Relaxed structures from a DFT study of ZrCp(NMe2)3 adsorbed on bare Ti(0001)

They can include metastable forms and reference structures, such as a clean host or a free molecule. Learned potentials proposed many of the starting structures, and made any amorphous part.

A slab (C11H23N3Ti64Zr, net moment 5.9 μB), relaxed in r2SCAN+rVV10 with the first 32 atoms held:
102
Lattice="11.7103 0 0 -5.8552 10.1414 0 0 0 31" pbc="T T F"
Ti 0 1.69 5
Ti 2.928 1.69 5
Ti 5.855 1.69 5
Ti 8.783 1.69 5
Ti -1.464 4.226 5
Ti 1.464 4.226 5
Ti 4.391 4.226 5
Ti 7.319 4.226 5
Ti -2.928 6.761 5
Ti 0 6.761 5
Ti 2.928 6.761 5
Ti 5.855 6.761 5
Ti -4.391 9.296 5
Ti -1.464 9.296 5
Ti 1.464 9.296 5
Ti 4.391 9.296 5
Ti 1.464 0.845 7.313
Ti 4.391 0.845 7.313
Ti 7.319 0.845 7.313
Ti 10.246 0.845 7.313
Ti 0 3.381 7.313
Ti 2.928 3.381 7.313
Ti 5.855 3.381 7.313
Ti 8.783 3.381 7.313
Ti -1.464 5.916 7.313
Ti 1.464 5.916 7.313
Ti 4.391 5.916 7.313
Ti 7.319 5.916 7.313
Ti -2.928 8.451 7.313
Ti 0 8.451 7.313
Ti 2.928 8.451 7.313
Ti 5.855 8.451 7.313
Ti -1.645 4.299 9.642
Ti 1.584 4.296 9.625
Ti 0.068 1.598 9.721
Ti 5.863 6.728 9.745
Ti 2.902 1.678 9.788
Ti 5.88 1.665 9.75
Ti 8.904 1.703 9.783
Ti 4.362 4.149 9.809
Ti 7.257 4.15 9.795
Ti 0.003 6.621 9.809
Ti -2.937 6.795 9.779
Ti 2.946 6.821 9.766
Ti -1.437 9.237 9.769
Ti -4.332 9.32 9.783
Ti 1.478 9.255 9.763
Ti 4.38 9.338 9.786
Ti -0.1 3.56 11.619
Ti 4.404 0.802 11.919
Ti 7.373 0.825 11.912
Ti 4.392 5.881 11.931
Ti 7.334 5.856 11.95
Ti 5.88 8.415 11.905
Ti 2.706 3.305 12.029
Ti 5.788 3.306 12.01
Ti 8.789 3.338 11.982
Ti -1.477 5.877 12.007
Ti 1.591 5.853 11.988
Ti 0.046 8.367 11.961
Ti -2.914 8.46 12.001
Ti 2.976 8.49 11.995
Ti 1.411 0.858 12.105
Ti 10.398 0.94 12.069
C -1.067 2.74 13.54
C 1.035 3.962 13.557
C -0.493 4.167 13.57
C 0.042 1.7 13.788
C 1.378 2.471 13.765
H 9.698 2.624 14.092
H 1.628 4.707 14.111
H -0.941 4.887 14.278
H -0.075 1.005 14.637
H 2.082 2.214 14.572
H 0.194 6.223 15.478
H 1.923 6.537 15.676
H 8.195 2.631 15.821
Zr 0.203 3.175 15.915
H 9.461 1.411 16.046
C 1.025 6.151 16.187
H 2.448 0.251 16.383
H 2.98 1.942 16.399
C 9.019 2.315 16.481
H 8.63 4.961 16.571
N -1.7 3.358 16.656
N 1.212 4.797 16.673
C 2.364 1.206 16.925
N 0.988 1.65 17.045
H 0.802 6.84 17.014
C -2.291 4.555 17.222
H 3.237 5.084 17.225
H 8.572 2.024 17.442
H -1.532 5.326 17.362
H -5.651 9.875 17.503
C 2.28 4.756 17.656
C 0.235 0.757 17.906
H 2.816 1.062 17.916
H 10.922 1.111 18.028
H 2.402 3.747 18.048
H 8.963 4.349 18.2
H 2.059 5.424 18.5
H 0.692 0.698 18.904

A slab (C11H23N3Ti64Zr, net moment 5.9 μB), relaxed in r2SCAN+rVV10 with the first 32 atoms held:
102
Lattice="11.7103 0 0 -5.8552 10.1414 0 0 0 31" pbc="T T F"
Ti 0 1.69 5
Ti 2.928 1.69 5
Ti 5.855 1.69 5
Ti 8.783 1.69 5
Ti -1.464 4.226 5
Ti 1.464 4.226 5
Ti 4.391 4.226 5
Ti 7.319 4.226 5
Ti -2.928 6.761 5
Ti 0 6.761 5
Ti 2.928 6.761 5
Ti 5.855 6.761 5
Ti -4.391 9.296 5
Ti -1.464 9.296 5
Ti 1.464 9.296 5
Ti 4.391 9.296 5
Ti 1.464 0.845 7.313
Ti 4.391 0.845 7.313
Ti 7.319 0.845 7.313
Ti 10.246 0.845 7.313
Ti 0 3.381 7.313
Ti 2.928 3.381 7.313
Ti 5.855 3.381 7.313
Ti 8.783 3.381 7.313
Ti -1.464 5.916 7.313
Ti 1.464 5.916 7.313
Ti 4.391 5.916 7.313
Ti 7.319 5.916 7.313
Ti -2.928 8.451 7.313
Ti 0 8.451 7.313
Ti 2.928 8.451 7.313
Ti 5.855 8.451 7.313
Ti -0.117 1.758 9.624
Ti -4.362 9.097 9.64
Ti 2.981 1.791 9.72
Ti 7.348 4.245 9.746
Ti 0.009 6.796 9.749
Ti 5.823 1.657 9.787
Ti 8.727 1.677 9.764
Ti -1.378 4.234 9.81
Ti 1.487 4.208 9.788
Ti 4.343 4.266 9.783
Ti -2.83 6.741 9.792
Ti 5.828 6.731 9.78
Ti 2.97 6.812 9.771
Ti 1.496 9.326 9.764
Ti -1.533 9.395 9.785
Ti 4.511 9.369 9.809
Ti 1.364 0.665 11.615
Ti 5.875 3.42 11.904
Ti 8.816 3.4 11.93
Ti 1.493 5.948 11.918
Ti 7.362 5.96 11.95
Ti -0.005 8.509 11.912
Ti 7.265 0.869 11.994
Ti 10.243 0.985 11.985
Ti 0.181 3.226 12.037
Ti -1.368 5.896 12.006
Ti 4.377 5.921 12.002
Ti -2.893 8.472 11.979
Ti 2.981 8.533 11.963
Ti 5.896 8.456 12.007
Ti 4.238 0.93 12.072
Ti 2.938 3.329 12.105
C 0.451 1.45 13.547
C 1.027 0.021 13.562
C 2.553 0.236 13.553
C 2.896 1.722 13.786
C 1.56 2.496 13.78
H -0.491 1.59 14.098
H -2.72 9.617 14.1
H -5.242 9.415 14.264
H 3.577 1.964 14.615
H 1.409 3.193 14.621
H 4.653 10.036 15.567
H 9.567 1.383 15.756
H -2.392 7.935 15.784
Zr 1.625 1.001 15.895
H 2.899 3.913 15.879
H -1.775 9.545 16.206
C 10.283 0.713 16.261
H 6.915 7.4 16.392
C -2.473 8.757 16.514
N -3.825 9.269 16.622
N -0.227 1.411 16.68
H 4.402 3.571 16.743
C 3.305 3.519 16.814
H 9.76 0.269 17.12
N 2.852 2.165 17.073
C -4.744 8.253 17.088
H -1.222 3.214 17.167
H 5.962 8.665 17.198
H -2.114 8.373 17.481
C -0.549 2.47 17.618
H 3 4.203 17.619
H 0.359 2.979 17.943
H -4.435 7.855 18.066
C 3.418 1.68 18.321
H 4.519 1.687 18.293
H 3.084 0.663 18.527
H -1.056 2.069 18.508
H 3.113 2.317 19.164

A slab (C11H23N3Ti64Zr, net moment 3 μB), relaxed in r2SCAN+rVV10 with the first 32 atoms held:
102
Lattice="11.7103 0 0 -5.8552 10.1414 0 0 0 31" pbc="T T F"
Ti 0 1.69 5
Ti 2.928 1.69 5
Ti 5.855 1.69 5
Ti 8.783 1.69 5
Ti -1.464 4.226 5
Ti 1.464 4.226 5
Ti 4.391 4.226 5
Ti 7.319 4.226 5
Ti -2.928 6.761 5
Ti 0 6.761 5
Ti 2.928 6.761 5
Ti 5.855 6.761 5
Ti -4.391 9.296 5
Ti -1.464 9.296 5
Ti 1.464 9.296 5
Ti 4.391 9.296 5
Ti 1.464 0.845 7.313
Ti 4.391 0.845 7.313
Ti 7.319 0.845 7.313
Ti 10.246 0.845 7.313
Ti 0 3.381 7.313
Ti 2.928 3.381 7.313
Ti 5.855 3.381 7.313
Ti 8.783 3.381 7.313
Ti -1.464 5.916 7.313
Ti 1.464 5.916 7.313
Ti 4.391 5.916 7.313
Ti 7.319 5.916 7.313
Ti -2.928 8.451 7.313
Ti 0 8.451 7.313
Ti 2.928 8.451 7.313
Ti 5.855 8.451 7.313
Ti -1.495 4.204 9.744
Ti 4.43 4.208 9.745
Ti 1.466 4.264 9.719
Ti 0.044 6.736 9.719
Ti 2.895 6.736 9.718
Ti 1.469 9.335 9.749
Ti 0.068 1.677 9.759
Ti 2.869 1.673 9.759
Ti 5.851 1.681 9.766
Ti 8.785 1.683 9.765
Ti 7.321 4.231 9.757
Ti -2.899 6.827 9.754
Ti 5.835 6.831 9.754
Ti -1.51 9.248 9.758
Ti 4.447 9.245 9.758
Ti -4.39 9.289 9.899
Ti 4.355 0.817 11.889
Ti 10.282 0.818 11.883
Ti 0.02 3.394 11.887
Ti 2.913 3.392 11.882
Ti -1.448 5.93 11.884
Ti 4.383 5.934 11.885
Ti 7.318 5.967 11.866
Ti -0.008 8.431 11.882
Ti 2.94 8.43 11.883
Ti 7.317 0.856 11.97
Ti 5.867 3.374 11.955
Ti 8.772 3.375 11.953
Ti 1.47 5.916 11.972
Ti 1.466 0.772 12.303
Ti -2.981 8.499 12.334
Ti 5.909 8.497 12.337
H 0.283 3.145 14.31
H 2.645 3.143 14.318
N 1.463 1.377 14.434
H -1.611 6.291 14.35
H 4.545 6.301 14.361
H -0.419 8.332 14.446
N -2.541 8.197 14.491
N 5.475 8.208 14.5
H 3.353 8.354 14.451
H -0.642 1.645 14.556
H 3.566 1.644 14.579
H -3.375 6.239 14.551
H 6.304 6.248 14.595
C 0.285 2.157 14.819
C 2.637 2.158 14.83
C -2.474 6.778 14.847
H -1.248 9.864 14.772
H 4.188 9.883 14.772
C 5.4 6.792 14.868
C -1.285 8.79 14.961
C 4.221 8.809 14.966
Zr -4.385 9.353 15.018
H 0.263 2.387 15.894
H 2.645 2.39 15.905
H -2.313 6.626 15.924
H 5.218 6.654 15.944
H -1.133 8.611 16.037
H 4.067 8.633 16.041
H 3.635 0.1 17.312
C 1.455 0.519 17.313
H 1.425 1.596 17.321
C -5.52 9.808 17.34
C -3.235 9.872 17.315
C -3.635 8.517 17.38
C 6.668 8.476 17.393
H 5.158 10.122 17.362
H 6.067 7.585 17.478
H -2.979 7.665 17.451

A slab (C11H23N3Ti64Zr, net moment 10.9 μB), relaxed in r2SCAN+rVV10 with the first 32 atoms held:
102
Lattice="11.7103 0 0 -5.8552 10.1414 0 0 0 31" pbc="T T F"
Ti 0 1.69 5
Ti 2.928 1.69 5
Ti 5.855 1.69 5
Ti 8.783 1.69 5
Ti -1.464 4.226 5
Ti 1.464 4.226 5
Ti 4.391 4.226 5
Ti 7.319 4.226 5
Ti -2.928 6.761 5
Ti 0 6.761 5
Ti 2.928 6.761 5
Ti 5.855 6.761 5
Ti -4.391 9.296 5
Ti -1.464 9.296 5
Ti 1.464 9.296 5
Ti 4.391 9.296 5
Ti 1.464 0.845 7.313
Ti 4.391 0.845 7.313
Ti 7.319 0.845 7.313
Ti 10.246 0.845 7.313
Ti 0 3.381 7.313
Ti 2.928 3.381 7.313
Ti 5.855 3.381 7.313
Ti 8.783 3.381 7.313
Ti -1.464 5.916 7.313
Ti 1.464 5.916 7.313
Ti 4.391 5.916 7.313
Ti 7.319 5.916 7.313
Ti -2.928 8.451 7.313
Ti 0 8.451 7.313
Ti 2.928 8.451 7.313
Ti 5.855 8.451 7.313
Ti 5.952 1.723 9.745
Ti 2.843 1.785 9.697
Ti 4.379 4.148 9.744
Ti -1.503 4.265 9.747
Ti 2.912 6.735 9.655
Ti 5.843 6.744 9.684
Ti 0.072 6.77 9.715
Ti -1.448 9.159 9.702
Ti 4.418 9.31 9.717
Ti 1.428 9.379 9.743
Ti -0.043 1.601 9.778
Ti 8.814 1.652 9.807
Ti 1.514 4.228 9.821
Ti 7.253 4.228 9.784
Ti -2.94 6.811 9.79
Ti -4.225 9.337 9.797
Ti 4.333 0.765 11.744
Ti 5.934 8.467 11.813
Ti -0.05 3.352 11.878
Ti 8.705 3.401 11.947
Ti 4.361 5.909 11.883
Ti 7.329 5.944 11.904
Ti -1.377 5.987 11.949
Ti 2.942 8.387 11.905
Ti 10.149 0.738 12.039
Ti 1.541 0.932 11.986
Ti 1.493 5.961 12.007
Ti 0.089 8.546 12.033
Ti 7.248 0.901 12.12
Ti 5.754 3.35 12.091
Ti 2.991 3.385 12.161
Ti -2.859 8.444 12.33
H 4.391 4.441 13.028
H 0.02 6.817 13.03
H 3.024 6.761 12.994
H 7.313 2.617 13.081
N 2.851 10.008 13.332
C 1.625 9.29 13.398
C 3.03 1.582 13.485
C 4.439 2.102 13.478
H 1.423 8.939 14.409
H -4.88 9.58 14.446
H 10.268 0.768 14.45
N -3.048 8.508 14.498
C 9.341 0.189 14.615
Zr -1.386 10.056 14.608
H -1.612 6.965 14.797
H 6.669 7.859 14.809
C 2.665 1.501 14.903
C 4.801 2.322 14.879
H -3.287 6.446 14.954
C -4.413 8.747 14.98
H 8.674 0.806 15.226
H 5.756 2.703 15.219
C -2.593 7.273 15.163
H 3.754 9.417 15.153
H 1.692 1.223 15.281
H 0.21 7.533 15.472
C 3.698 2.039 15.697
H -4.429 8.969 16.058
H -2.535 7.404 16.253
N -0.237 9.454 16.254
C 0.366 8.138 16.368
H 1.457 8.213 16.514
H 3.664 2.133 16.775
H -0.036 7.578 17.225
C 5.989 0.098 17.416
H 5.594 1.11 17.354
H 7.084 0.169 17.513
H -0.237 9.785 18.347

A slab (C11H23N3Ti64Zr, net moment 9.5 μB), relaxed in rev-vdW-DF2 with the first 32 atoms held:
102
Lattice="11.6682 0 0 -5.8341 10.1049 0 0 0 30.8884" pbc="T T F"
Ti 0 1.684 4.982
Ti 2.917 1.684 4.982
Ti 5.834 1.684 4.982
Ti 8.751 1.684 4.982
Ti -1.459 4.211 4.982
Ti 1.459 4.211 4.982
Ti 4.375 4.211 4.982
Ti 7.293 4.211 4.982
Ti -2.917 6.737 4.982
Ti 0 6.737 4.982
Ti 2.917 6.737 4.982
Ti 5.834 6.737 4.982
Ti -4.375 9.262 4.982
Ti -1.459 9.262 4.982
Ti 1.459 9.262 4.982
Ti 4.375 9.262 4.982
Ti 1.459 0.842 7.287
Ti 4.375 0.842 7.287
Ti 7.293 0.842 7.287
Ti 10.209 0.842 7.287
Ti 0 3.369 7.287
Ti 2.918 3.369 7.287
Ti 5.834 3.369 7.287
Ti 8.751 3.369 7.287
Ti -1.459 5.895 7.287
Ti 1.459 5.895 7.287
Ti 4.375 5.895 7.287
Ti 7.293 5.895 7.287
Ti -2.917 8.421 7.287
Ti 0 8.421 7.287
Ti 2.918 8.421 7.287
Ti 5.834 8.421 7.287
Ti -0.157 1.78 9.554
Ti 7.331 4.238 9.646
Ti -4.356 9.042 9.565
Ti 5.819 1.623 9.696
Ti 8.677 1.66 9.651
Ti 2.997 1.813 9.65
Ti 1.482 4.16 9.687
Ti -1.347 4.265 9.723
Ti 4.302 4.269 9.703
Ti -2.81 6.704 9.688
Ti 5.775 6.683 9.67
Ti -0.006 6.77 9.669
Ti 2.962 6.781 9.691
Ti 1.48 9.313 9.682
Ti 4.504 9.347 9.747
Ti -1.562 9.365 9.697
Ti 1.359 0.656 11.512
Ti 5.86 3.399 11.759
Ti 8.821 3.377 11.782
Ti 1.477 5.892 11.784
Ti 7.319 5.946 11.813
Ti -0.001 8.472 11.785
Ti 2.945 8.48 11.833
Ti 7.284 0.877 11.905
Ti 10.197 1.004 11.881
Ti -1.367 5.901 11.914
Ti 4.357 5.892 11.918
Ti -2.865 8.416 11.893
Ti 5.897 8.373 11.888
Ti 4.243 0.935 11.979
Ti 0.203 3.212 11.979
Ti 2.947 3.324 12.075
C 2.563 0.2 13.447
C 0.455 1.39 13.45
C -4.787 10.075 13.459
C 2.892 1.68 13.717
C 1.552 2.439 13.72
H -2.649 9.526 13.945
H -0.517 1.525 13.973
H -5.217 9.283 14.118
H 3.592 1.922 14.541
H 1.383 3.142 14.562
H 4.643 9.895 15.495
H -2.494 7.718 15.596
H 9.519 1.285 15.652
Zr 1.619 0.906 15.84
H -1.771 9.305 15.988
H 2.448 3.909 16.09
C 10.236 0.622 16.179
C -2.493 8.545 16.336
H 6.795 7.276 16.361
H 4.157 3.667 16.531
N -3.819 9.117 16.524
N -0.238 1.335 16.608
C 3.113 3.469 16.849
H 9.701 0.184 17.045
N 2.862 2.047 17.034
H -1.244 3.155 17.048
C 6.917 8.135 17.053
H 5.93 8.587 17.219
H -2.097 8.138 17.288
C -0.571 2.414 17.524
H 2.947 4.027 17.791
H 4.775 1.642 17.881
H 0.338 2.932 17.858
H -4.395 7.731 18.02
C 3.696 1.521 18.106
H 3.49 0.456 18.272
H -1.094 2.026 18.421
H 3.5 2.059 19.055

A slab (C11H23N3Ti64Zr, net moment 2.7 μB), relaxed in vdW-DF2 with the first 32 atoms held:
102
Lattice="11.8977 0 0 -5.9488 10.3037 0 0 0 31.496" pbc="T T F"
Ti 0 1.717 5.08
Ti 2.975 1.717 5.08
Ti 5.949 1.717 5.08
Ti 8.924 1.717 5.08
Ti -1.487 4.294 5.08
Ti 1.487 4.294 5.08
Ti 4.461 4.294 5.08
Ti 7.436 4.294 5.08
Ti -2.975 6.869 5.08
Ti 0 6.869 5.08
Ti 2.975 6.869 5.08
Ti 5.949 6.869 5.08
Ti -4.461 9.445 5.08
Ti -1.487 9.445 5.08
Ti 1.487 9.445 5.08
Ti 4.461 9.445 5.08
Ti 1.487 0.859 7.43
Ti 4.461 0.859 7.43
Ti 7.436 0.859 7.43
Ti 10.41 0.859 7.43
Ti 0 3.435 7.43
Ti 2.975 3.435 7.43
Ti 5.949 3.435 7.43
Ti 8.924 3.435 7.43
Ti -1.487 6.011 7.43
Ti 1.487 6.011 7.43
Ti 4.461 6.011 7.43
Ti 7.436 6.011 7.43
Ti -2.975 8.586 7.43
Ti 0 8.586 7.43
Ti 2.975 8.586 7.43
Ti 5.949 8.586 7.43
Ti 8.852 1.702 9.832
Ti -0.139 1.809 9.757
Ti 7.472 4.32 9.827
Ti -4.436 9.224 9.774
Ti 5.923 1.671 9.887
Ti 3.028 1.833 9.858
Ti -1.377 4.336 9.914
Ti 1.514 4.266 9.885
Ti 4.403 4.339 9.887
Ti -2.866 6.83 9.866
Ti 5.896 6.824 9.857
Ti 0.001 6.905 9.855
Ti 3.017 6.912 9.875
Ti -1.569 9.542 9.891
Ti 1.514 9.498 9.865
Ti 4.6 9.522 9.951
Ti 1.356 0.647 11.792
Ti 8.981 3.448 12.013
Ti 5.991 3.477 11.999
Ti 1.51 6.03 12.027
Ti 7.473 6.058 12.035
Ti 0.016 8.638 12.02
Ti 7.419 0.897 12.121
Ti 10.378 1.028 12.102
Ti -1.391 6.015 12.132
Ti 4.447 6.009 12.133
Ti 6.02 8.523 12.14
Ti -2.902 8.556 12.115
Ti 2.999 8.644 12.062
Ti 4.323 0.949 12.204
Ti 0.206 3.284 12.208
Ti 3.011 3.414 12.286
C 1.125 0.05 13.831
C 2.645 0.269 13.788
C 0.52 1.465 13.791
C 2.978 1.768 14.004
C 1.628 2.529 14.009
H -0.429 1.606 14.317
H -2.687 9.819 14.29
H -5.245 9.583 14.491
H 3.697 2.038 14.786
H 1.476 3.26 14.815
H 4.897 10.14 15.993
H -2.336 8.054 16.128
H 9.845 1.288 16.172
Zr 1.77 1.058 16.271
H -1.645 9.673 16.348
H 2.359 4.124 16.484
C 10.587 0.65 16.677
H 4.101 4.043 16.79
C -2.313 8.929 16.795
N -3.661 9.488 17.015
N -0.116 1.413 17.083
H 7.238 7.602 17.057
C 3.113 3.766 17.189
N 3 2.311 17.408
H 10.096 0.198 17.551
H -1.187 3.19 17.587
C -4.539 8.505 17.672
H -1.86 8.614 17.746
H 6.373 8.936 17.852
C -0.476 2.479 18.035
H 4.996 2.083 18.14
H 2.97 4.315 18.131
H 0.413 3.027 18.347
C 3.958 1.876 18.442
H 3.857 0.809 18.631
H -4.122 8.193 18.64
H -0.952 2.059 18.933
H 3.779 2.409 19.386

A slab (C11H23N3Ti64Zr, net moment 9 μB), relaxed in rev-vdW-DF2 with the first 32 atoms held:
102
Lattice="11.6682 0 0 -5.8341 10.1049 0 0 0 30.8884" pbc="T T F"
Ti 0 1.684 4.982
Ti 2.917 1.684 4.982
Ti 5.834 1.684 4.982
Ti 8.751 1.684 4.982
Ti -1.459 4.211 4.982
Ti 1.459 4.211 4.982
Ti 4.375 4.211 4.982
Ti 7.293 4.211 4.982
Ti -2.917 6.737 4.982
Ti 0 6.737 4.982
Ti 2.917 6.737 4.982
Ti 5.834 6.737 4.982
Ti -4.375 9.262 4.982
Ti -1.459 9.262 4.982
Ti 1.459 9.262 4.982
Ti 4.375 9.262 4.982
Ti 1.459 0.842 7.287
Ti 4.375 0.842 7.287
Ti 7.293 0.842 7.287
Ti 10.209 0.842 7.287
Ti 0 3.369 7.287
Ti 2.918 3.369 7.287
Ti 5.834 3.369 7.287
Ti 8.751 3.369 7.287
Ti -1.459 5.895 7.287
Ti 1.459 5.895 7.287
Ti 4.375 5.895 7.287
Ti 7.293 5.895 7.287
Ti -2.917 8.421 7.287
Ti 0 8.421 7.287
Ti 2.918 8.421 7.287
Ti 5.834 8.421 7.287
Ti 2.841 1.779 9.612
Ti -1.47 4.263 9.644
Ti 0.071 6.749 9.628
Ti 2.893 6.693 9.58
Ti 5.812 6.738 9.624
Ti -1.453 9.109 9.61
Ti -0.065 1.641 9.687
Ti 8.767 1.616 9.735
Ti 5.931 1.724 9.678
Ti 4.357 4.149 9.654
Ti 1.488 4.206 9.734
Ti 7.209 4.219 9.707
Ti -2.933 6.771 9.697
Ti -4.227 9.29 9.697
Ti 4.443 9.294 9.663
Ti 1.391 9.352 9.69
Ti 4.317 0.736 11.657
Ti -0.083 3.345 11.803
Ti 8.696 3.404 11.807
Ti 4.343 5.888 11.794
Ti 7.296 5.932 11.808
Ti -1.374 5.973 11.837
Ti 2.961 8.35 11.817
Ti 5.922 8.428 11.752
Ti 1.523 0.904 11.856
Ti 1.483 5.947 11.886
Ti 10.117 0.77 11.977
Ti 5.718 3.345 11.997
Ti 2.966 3.363 12.04
Ti 0.065 8.51 11.96
Ti 7.212 0.902 12.081
Ti -2.893 8.352 12.238
H 2.995 6.719 12.91
H 0.021 6.768 12.938
H 7.299 2.656 12.979
H 4.348 4.416 12.951
C 1.632 9.242 13.323
N 2.861 9.961 13.268
C 2.995 1.557 13.376
C 4.41 2.073 13.382
H 1.431 8.859 14.331
H -4.916 9.506 14.332
H 10.276 0.749 14.381
N -3.074 8.43 14.406
Zr -1.411 9.987 14.52
C 9.342 0.166 14.553
H -1.632 6.878 14.718
H 6.594 7.776 14.731
C 2.613 1.477 14.792
C 4.76 2.297 14.787
H -3.319 6.364 14.888
C -4.444 8.676 14.885
H 5.718 2.683 15.137
C -2.618 7.197 15.088
H 3.781 9.344 15.084
H 8.679 0.785 15.182
H 1.629 1.201 15.162
H 0.186 7.471 15.398
C 3.644 2.016 15.599
H -4.459 8.922 15.968
H -2.557 7.345 16.185
N -0.252 9.408 16.175
C 0.351 8.088 16.295
H 1.45 8.161 16.439
H 3.597 2.115 16.684
H -0.053 7.531 17.165
C 5.953 0.099 17.333
H 5.546 1.115 17.271
H 7.057 0.182 17.424
H -0.244 9.746 18.276

A slab (C11H23N3Ti64Zr, net moment 2.4 μB), relaxed in vdW-DF2 with the first 32 atoms held:
102
Lattice="11.8977 0 0 -5.9488 10.3037 0 0 0 31.496" pbc="T T F"
Ti 0 1.717 5.08
Ti 2.975 1.717 5.08
Ti 5.949 1.717 5.08
Ti 8.924 1.717 5.08
Ti -1.487 4.294 5.08
Ti 1.487 4.294 5.08
Ti 4.461 4.294 5.08
Ti 7.436 4.294 5.08
Ti -2.975 6.869 5.08
Ti 0 6.869 5.08
Ti 2.975 6.869 5.08
Ti 5.949 6.869 5.08
Ti -4.461 9.445 5.08
Ti -1.487 9.445 5.08
Ti 1.487 9.445 5.08
Ti 4.461 9.445 5.08
Ti 1.487 0.859 7.43
Ti 4.461 0.859 7.43
Ti 7.436 0.859 7.43
Ti 10.41 0.859 7.43
Ti 0 3.435 7.43
Ti 2.975 3.435 7.43
Ti 5.949 3.435 7.43
Ti 8.924 3.435 7.43
Ti -1.487 6.011 7.43
Ti 1.487 6.011 7.43
Ti 4.461 6.011 7.43
Ti 7.436 6.011 7.43
Ti -2.975 8.586 7.43
Ti 0 8.586 7.43
Ti 2.975 8.586 7.43
Ti 5.949 8.586 7.43
Ti 2.912 1.802 9.813
Ti 4.453 4.24 9.842
Ti -1.516 4.348 9.83
Ti 2.958 6.82 9.77
Ti 0.067 6.896 9.818
Ti 5.912 6.858 9.798
Ti -1.48 9.303 9.832
Ti 4.514 9.482 9.837
Ti -0.028 1.663 9.874
Ti 6.026 1.742 9.89
Ti 8.957 1.679 9.925
Ti 1.506 4.296 9.907
Ti 7.349 4.27 9.908
Ti -2.99 6.918 9.88
Ti -4.308 9.474 9.872
Ti 1.438 9.525 9.881
Ti 6.042 8.583 11.948
Ti 4.394 0.747 11.954
Ti -0.094 3.418 12.012
Ti 4.43 5.998 12.035
Ti 7.431 6.05 12.008
Ti 1.565 0.886 12.11
Ti 8.877 3.496 12.061
Ti -1.407 6.098 12.055
Ti 1.501 6.067 12.113
Ti 3.046 8.495 12.054
Ti 10.351 0.781 12.177
Ti 2.998 3.45 12.236
Ti 0.08 8.71 12.23
Ti 7.406 0.946 12.28
Ti 5.812 3.402 12.258
Ti -3.016 8.501 12.534
H 3.042 6.84 13.138
H 7.439 2.7 13.211
H 4.403 4.504 13.172
H 0.014 6.903 13.156
N 2.955 10.17 13.539
C 1.713 9.458 13.555
C 2.987 1.66 13.693
C 4.42 2.128 13.701
H 1.451 9.117 14.554
H 10.433 0.705 14.779
N -3.178 8.554 14.779
H -5.004 9.673 14.843
C 9.496 0.143 14.886
Zr -1.568 10.203 14.872
H -1.741 6.977 15.044
C 2.588 1.62 15.106
C 4.759 2.389 15.103
H 6.704 7.951 15.191
H -3.417 6.477 15.262
C -4.541 8.822 15.339
C -2.705 7.292 15.441
H 3.765 9.507 15.403
H 8.805 0.745 15.486
H 1.6 1.378 15.47
H 5.714 2.761 15.453
H 0.123 7.648 15.736
C 3.635 2.141 15.917
H -4.49 9.028 16.419
H -2.609 7.43 16.528
N -0.296 9.611 16.472
C 0.326 8.277 16.604
H 1.421 8.359 16.697
H 3.586 2.264 16.991
H -0.04 7.753 17.499
C 6.078 0.142 17.612
H 7.174 0.256 17.631
H 5.637 1.135 17.559
H -0.165 9.992 18.57
